Relaxed structures: P63/mmc BN(0001) on Imma Zn2SnO4(001) [spinel (100)]

15 cells of BN(0001) on 2 of Zn2SnO4(001), with [2-750] along [110]; the film is strained by −4.1% and −4.3% in the plane and −2.2% along its normal. The learned potential PET-MAD placed the film on the substrate, for up to three pairs of terminations. DFT then relaxed up to 6 Å on each side of the interface, with the rest of the substrate held and the rest of the film rigid, and the same atoms of each slab alone.

The interface (90 B, 90 N, 96 O, 24 Sn and 48 Zn atoms), relaxed in r2SCAN+rVV10:
348
Lattice="5.9844 6.236 0 -5.9844 6.236 0 0 0 57.6" pbc="T T F"
O -1.34 4.676 7.038
O 1.336 4.676 7.041
O -1.34 10.912 7.038
O 1.336 10.912 7.041
O -1.321 1.557 7.103
O 1.316 1.557 7.104
O -1.321 7.793 7.103
O 1.316 7.793 7.104
Sn -0.002 6.23 7.25
Sn -0.001 12.466 7.25
Sn -0.002 3.121 7.25
Sn -0.002 9.357 7.25
Zn -2.993 4.674 8.218
Zn 2.992 4.674 8.218
Zn -4.465 7.793 9.25
Zn -1.53 7.794 9.245
Zn 1.52 7.793 9.25
Zn 4.455 7.794 9.245
O -0.005 0.104 9.257
O -0.004 3.012 9.257
O -0.005 6.34 9.257
O -0.004 9.248 9.257
O -2.996 6.318 9.371
O 2.989 6.318 9.371
O -2.996 9.268 9.372
O 2.988 9.268 9.372
Zn 0 4.676 10.283
Zn -0.001 10.912 10.283
Sn -2.992 3.117 11.422
Sn -2.993 6.235 11.422
Sn 2.992 6.235 11.422
O -4.384 7.794 11.417
O -1.602 7.793 11.419
O 1.601 7.794 11.417
O 4.383 7.793 11.419
Sn -2.992 9.353 11.422
O -4.382 4.675 11.463
O -1.604 4.677 11.463
O 1.602 4.675 11.463
O 4.38 4.677 11.463
Zn 0 1.559 12.646
Zn 0 7.795 12.646
O -2.992 3.224 13.462
O 2.992 3.224 13.462
O -2.992 6.13 13.462
O 2.992 6.13 13.462
Zn -4.488 4.677 13.589
Zn -1.496 4.677 13.589
Zn 1.496 4.677 13.589
Zn 4.488 4.677 13.589
O 0 3.224 13.716
O 0 6.13 13.716
O 0 9.46 13.716
O 0 12.366 13.716
Zn -2.992 7.795 14.532
Zn 2.992 7.795 14.532
O -1.399 4.677 15.748
O 1.399 4.677 15.748
O -1.399 10.913 15.748
O 1.399 10.913 15.748
Sn 0 0 15.754
O -1.399 1.559 15.76
O 1.399 1.559 15.76
Sn 0 3.118 15.754
Sn 0 6.236 15.754
O -1.399 7.795 15.76
O 1.399 7.795 15.76
Sn 0 9.354 15.754
Zn -2.992 4.677 16.976
Zn 2.992 4.677 16.976
O 0 0.106 17.792
O 0 3.013 17.792
O 0 6.341 17.792
O 0 9.248 17.792
Zn -1.496 1.559 17.919
Zn 1.496 1.559 17.919
Zn -1.496 7.795 17.919
Zn 1.496 7.795 17.919
O -2.992 6.341 18.046
O 2.992 6.341 18.046
O -2.992 9.248 18.046
O 2.992 9.248 18.046
Zn 0 4.677 18.862
Zn 0 10.913 18.862
Sn -2.992 3.118 20.084
Sn 2.992 3.118 20.084
O -4.391 4.677 20.09
O -1.593 4.677 20.09
O 1.593 4.677 20.09
O 4.391 4.677 20.09
Sn -2.992 6.236 20.084
Sn 2.992 6.236 20.084
O -4.391 7.795 20.078
O -1.593 7.795 20.078
O 1.593 7.795 20.078
O 4.391 7.795 20.078
Zn 0 1.559 21.306
Zn 0 7.795 21.306
O -2.992 3.224 22.122
O 2.992 3.224 22.122
O -2.992 6.13 22.122
O 2.992 6.13 22.122
Zn -4.488 4.677 22.249
Zn -1.496 4.677 22.249
Zn 1.496 4.677 22.249
Zn 4.488 4.677 22.249
O 0 3.224 22.376
O 0 6.13 22.376
O 0 9.46 22.376
O 0 12.366 22.376
Zn -2.992 7.795 23.192
Zn 2.992 7.795 23.192
Sn 0 0 24.414
O -1.399 1.559 24.42
O 1.399 1.559 24.42
Sn 0 3.118 24.414
O -1.399 4.677 24.408
O 1.399 4.677 24.408
Sn 0 6.236 24.414
O -1.399 7.795 24.42
O 1.399 7.795 24.42
Sn 0 9.354 24.414
O -1.399 10.913 24.408
O 1.399 10.913 24.408
Zn -2.992 4.677 25.636
Zn 2.992 4.677 25.636
O 0.006 0.114 26.446
O 0.002 3.005 26.447
O 0.009 6.347 26.446
O 0.012 9.243 26.445
Zn -1.484 1.575 26.586
Zn -4.478 7.772 26.572
Zn -1.488 7.807 26.589
Zn 1.506 7.777 26.568
O -2.973 6.334 26.702
O 3.024 6.35 26.689
O -3.011 9.238 26.685
O 2.987 9.241 26.689
Zn 0.016 4.677 27.506
Zn 0.024 10.914 27.499
Sn 2.946 3.126 28.717
O -1.574 4.636 28.75
O 4.413 4.636 28.709
O -4.368 4.724 28.715
O 1.615 4.705 28.685
Sn -2.938 6.238 28.74
Sn 3.04 6.213 28.718
O -1.607 7.81 28.726
O 1.622 7.771 28.742
Sn 2.95 9.381 28.713
O -4.394 7.761 28.768
O 4.374 7.822 28.782
Zn 0.068 1.322 30.044
Zn 0.136 7.602 30.052
O 2.842 3.321 30.741
O -3.191 3.367 30.762
O -2.796 6.184 30.809
O 3.161 6.152 30.761
Zn -1.213 10.702 30.796
Zn -1.269 4.625 30.852
Zn -4.384 4.859 30.978
O 0.135 5.907 31.022
O 0.067 12.117 31.018
Zn 1.649 4.826 31.054
O -0.621 2.717 31.31
O -0.524 8.932 31.275
Zn 3.506 7.911 31.391
Zn -2.182 7.94 31.473
B -0.531 2.623 32.827
N 0.709 1.867 33.215
N 4.175 8.115 33.334
B 1.9 2.579 33.376
N -0.533 4.007 33.424
N 1.904 4.008 33.436
N -2.824 8.119 33.606
B 0.664 4.669 33.727
B -5.301 6.768 33.662
B 4.264 6.754 33.769
B -1.694 4.639 33.887
B 3.084 4.66 33.873
N -4.106 6.062 33.947
N 5.471 6.078 33.944
B -2.884 6.725 33.93
N -2.916 3.957 34.032
N 3.071 6.054 34.01
B 3.063 8.793 33.959
N -1.704 6.022 34.206
B -1.679 8.805 34.155
N -1.715 10.206 34.171
B -4.106 4.681 34.254
N 0.688 5.96 34.345
B 1.874 6.71 34.286
B -0.515 10.945 34.303
B -0.504 6.702 34.416
N 1.911 8.114 34.452
N -0.535 8.108 34.621
B 0.692 8.829 34.613
N 0.684 10.246 34.582
N 0.228 1.243 36.77
B 0.22 2.658 36.775
N 1.442 3.369 36.825
N -0.995 3.366 36.951
B -4.555 6.796 37.078
B 5.009 6.801 37.054
N -3.33 7.491 37.124
B -3.35 8.894 37.123
B 1.414 4.725 37.234
N 3.797 7.504 37.198
B -2.181 2.666 37.263
N 2.612 5.424 37.348
N 5.022 5.424 37.339
B -0.973 4.717 37.359
B 3.817 4.727 37.389
N -4.569 5.45 37.493
B 2.615 6.812 37.516
N -2.179 9.568 37.512
B -3.371 4.735 37.593
N -2.163 5.416 37.562
N 0.229 5.394 37.555
B -2.17 6.814 37.559
B 0.224 10.971 37.605
N 2.637 9.572 37.685
B -0.989 8.89 37.837
B 0.225 6.771 37.87
N -0.993 7.487 37.923
N 1.442 7.479 37.917
B 1.433 8.887 37.912
N 0.218 9.607 37.969
B 0.245 1.244 40.892
N -2.148 2.628 40.891
N 0.246 2.628 40.891
B -0.951 3.322 40.892
B 1.442 3.322 40.892
N -3.345 4.707 40.891
N -0.951 4.707 40.891
N 1.443 4.707 40.891
N 3.836 4.707 40.891
B -4.542 5.401 40.892
B -2.148 5.401 40.892
B 0.245 5.401 40.892
B 2.639 5.401 40.892
B 5.033 5.401 40.892
N -4.542 6.785 40.891
N -2.148 6.786 40.891
N 0.246 6.785 40.891
N 2.64 6.785 40.891
N 5.033 6.785 40.891
B -3.345 7.48 40.892
B -0.952 7.48 40.892
B 1.442 7.48 40.892
B 3.836 7.48 40.892
N -3.345 8.864 40.891
N -0.951 8.864 40.891
N 1.443 8.864 40.891
B -2.148 9.558 40.892
B 0.245 9.558 40.892
B 2.639 9.558 40.892
N 0.246 10.943 40.891
N 0.242 1.243 44.056
B -2.152 2.628 44.056
B 0.242 2.628 44.056
N -0.955 3.322 44.056
N 1.439 3.322 44.056
B -3.349 4.707 44.056
B -0.955 4.707 44.056
B 1.439 4.707 44.056
B 3.833 4.707 44.056
N -4.545 5.4 44.056
N -2.152 5.4 44.056
N 0.242 5.4 44.056
N 2.636 5.4 44.056
N 5.03 5.4 44.056
B -4.545 6.785 44.056
B -2.152 6.785 44.056
B 0.242 6.785 44.056
B 2.636 6.785 44.056
B 5.03 6.785 44.056
N -3.349 7.479 44.056
N -0.955 7.479 44.056
N 1.439 7.479 44.056
N 3.833 7.479 44.056
B -3.349 8.864 44.056
B -0.955 8.864 44.056
B 1.439 8.864 44.056
N -2.152 9.558 44.056
N 0.242 9.558 44.056
N 2.636 9.558 44.056
B 0.242 10.943 44.056
B 0.255 1.232 47.289
N -2.138 2.616 47.289
N 0.255 2.616 47.289
B -0.942 3.31 47.289
B 1.452 3.31 47.289
N -3.335 4.695 47.289
N -0.942 4.695 47.289
N 1.452 4.695 47.289
N 3.846 4.695 47.289
B -4.533 5.389 47.289
B -2.139 5.389 47.289
B 0.255 5.389 47.289
B 2.649 5.389 47.289
B 5.042 5.389 47.289
N -4.532 6.773 47.289
N -2.138 6.773 47.289
N 0.255 6.773 47.289
N 2.649 6.773 47.289
N 5.043 6.773 47.289
B -3.336 7.468 47.289
B -0.942 7.468 47.289
B 1.452 7.468 47.289
B 3.846 7.468 47.289
N -3.335 8.852 47.289
N -0.942 8.852 47.289
N 1.452 8.852 47.289
B -2.139 9.546 47.289
B 0.255 9.546 47.289
B 2.649 9.546 47.289
N 0.255 10.931 47.289
N 0.247 1.25 50.55
B -2.147 2.635 50.556
B 0.247 2.635 50.556
N -0.95 3.329 50.55
N 1.443 3.329 50.55
B -3.344 4.714 50.556
B -0.95 4.714 50.556
B 1.444 4.714 50.556
B 3.837 4.714 50.556
N -4.541 5.407 50.55
N -2.147 5.407 50.55
N 0.247 5.407 50.55
N 2.64 5.407 50.55
N 5.034 5.407 50.55
B -4.541 6.793 50.556
B -2.147 6.793 50.556
B 0.247 6.793 50.556
B 2.64 6.793 50.556
B 5.034 6.793 50.556
N -3.344 7.486 50.55
N -0.95 7.486 50.55
N 1.443 7.486 50.55
N 3.837 7.486 50.55
B -3.344 8.871 50.556
B -0.95 8.871 50.556
B 1.444 8.871 50.556
N -2.147 9.565 50.55
N 0.247 9.565 50.55
N 2.64 9.565 50.55
B 0.247 10.95 50.556

The strained slab of P63/mmc BN(0001) alone (90 B and 90 N atoms), relaxed in r2SCAN+rVV10:
180
Lattice="5.9844 6.236 0 -5.9844 6.236 0 0 0 30.72" pbc="T T F"
N 2.614 4.866 6.655
B 2.614 3.465 6.905
B 1.404 5.572 6.913
B 3.828 5.577 6.89
N 1.411 6.981 7.024
N 3.824 6.984 7.033
N 1.414 2.761 7.118
N -2.167 8.992 7.075
N 0.207 4.881 7.237
B 2.617 7.676 7.236
B -0.972 9.716 7.243
N -0.953 11.119 7.173
B 0.222 3.479 7.317
B -0.982 1.411 7.413
B 0.229 7.646 7.378
N 0.219 9.041 7.53
N 0.212 0.715 7.622
N -0.967 2.801 7.618
N -0.964 6.955 7.618
B -4.563 7.661 7.588
B -2.173 7.664 7.572
B 0.207 11.788 7.645
B -0.955 5.556 7.688
N 2.616 8.991 7.775
B 1.41 9.715 7.82
B -2.163 3.478 7.87
N -3.366 7 7.915
N -4.597 4.873 8.052
N -2.137 4.876 8.097
B -3.368 5.59 8.103
N 2.663 5.406 10.146
B 1.451 4.699 10.396
B 3.88 4.697 10.363
B 2.667 6.798 10.435
N 1.458 3.296 10.542
N -2.112 9.526 10.491
N 5.08 5.393 10.643
N 1.467 7.498 10.632
N 0.253 5.39 10.689
N 3.865 7.499 10.65
B -3.317 8.84 10.73
B 0.266 6.789 10.777
B 5.066 6.789 10.779
B -0.927 8.864 10.846
B 0.278 2.63 10.91
N -0.922 7.477 11.048
B 1.473 8.85 11.039
N 0.267 9.559 11.04
N 0.266 1.239 11.072
B -2.121 2.61 11.079
N -0.914 3.32 11.128
B -0.916 4.718 11.118
B 0.268 10.956 11.059
B -4.518 6.8 11.293
B -2.117 6.8 11.292
N -3.316 7.529 11.265
N 2.665 9.522 11.338
N -4.539 5.402 11.443
B -3.319 4.691 11.492
N -2.098 5.404 11.473
B 0.266 1.235 14.385
N -2.128 2.619 14.384
N 0.266 2.619 14.384
B -0.931 3.314 14.385
B 1.462 3.314 14.385
N -3.325 4.698 14.384
N -0.931 4.698 14.384
N 1.463 4.698 14.384
N 3.857 4.698 14.384
B -4.522 5.392 14.385
B -2.128 5.392 14.385
B 0.265 5.392 14.385
B 2.659 5.392 14.385
B 5.053 5.392 14.385
N -4.521 6.777 14.384
N -2.128 6.777 14.384
N 0.266 6.777 14.384
N 2.66 6.777 14.384
N 5.054 6.777 14.384
B -3.325 7.471 14.385
B -0.931 7.471 14.385
B 1.462 7.471 14.385
B 3.856 7.471 14.385
N -3.325 8.855 14.384
N -0.931 8.855 14.384
N 1.463 8.855 14.384
B -2.128 9.55 14.385
B 0.265 9.55 14.385
B 2.659 9.55 14.385
N 0.266 10.934 14.384
N 0.262 1.234 17.549
B -2.131 2.619 17.549
B 0.262 2.619 17.549
N -0.935 3.313 17.549
N 1.459 3.313 17.549
B -3.328 4.698 17.549
B -0.934 4.698 17.549
B 1.459 4.698 17.549
B 3.853 4.698 17.549
N -4.525 5.392 17.549
N -2.131 5.392 17.549
N 0.262 5.392 17.549
N 2.656 5.392 17.549
N 5.05 5.392 17.549
B -4.525 6.777 17.549
B -2.131 6.777 17.549
B 0.262 6.777 17.549
B 2.656 6.777 17.549
B 5.05 6.777 17.549
N -3.328 7.47 17.549
N -0.935 7.47 17.549
N 1.459 7.47 17.549
N 3.853 7.47 17.549
B -3.328 8.855 17.549
B -0.935 8.855 17.549
B 1.459 8.855 17.549
N -2.131 9.549 17.549
N 0.262 9.549 17.549
N 2.656 9.549 17.549
B 0.262 10.934 17.549
B 0.275 1.223 20.782
N -2.118 2.607 20.783
N 0.276 2.607 20.783
B -0.922 3.301 20.782
B 1.472 3.301 20.782
N -3.315 4.686 20.783
N -0.921 4.686 20.783
N 1.472 4.686 20.783
N 3.866 4.686 20.783
B -4.512 5.38 20.782
B -2.119 5.38 20.782
B 0.275 5.38 20.782
B 2.669 5.38 20.782
B 5.063 5.38 20.782
N -4.512 6.764 20.783
N -2.118 6.764 20.783
N 0.275 6.764 20.783
N 2.669 6.765 20.783
N 5.063 6.764 20.783
B -3.315 7.459 20.782
B -0.922 7.459 20.782
B 1.472 7.459 20.782
B 3.866 7.459 20.782
N -3.315 8.843 20.783
N -0.921 8.843 20.783
N 1.472 8.843 20.783
B -2.119 9.537 20.782
B 0.275 9.537 20.782
B 2.669 9.537 20.782
N 0.276 10.922 20.783
N 0.267 1.241 24.044
B -2.127 2.627 24.05
B 0.267 2.627 24.05
N -0.93 3.32 24.044
N 1.464 3.32 24.044
B -3.324 4.705 24.05
B -0.93 4.705 24.05
B 1.464 4.705 24.05
B 3.858 4.705 24.05
N -4.521 5.399 24.044
N -2.127 5.399 24.044
N 0.267 5.399 24.044
N 2.661 5.399 24.044
N 5.054 5.399 24.044
B -4.521 6.784 24.05
B -2.127 6.784 24.05
B 0.267 6.784 24.05
B 2.661 6.784 24.05
B 5.054 6.784 24.05
N -3.324 7.477 24.044
N -0.93 7.477 24.044
N 1.464 7.477 24.044
N 3.857 7.477 24.044
B -3.324 8.863 24.05
B -0.93 8.863 24.05
B 1.464 8.863 24.05
N -2.127 9.556 24.044
N 0.267 9.556 24.044
N 2.661 9.556 24.044
B 0.267 10.941 24.05
